Relaxed crystal structures

Na2Bi (Immm), relaxed in r2SCAN:
{"group": "Immm", "cell": {"a": 3.571, "b": 4.873, "c": 9.648}, "sites": [["Na", "4i", 0, 0, 0.3409], ["Bi", "2a", 0, 0, 0]]}
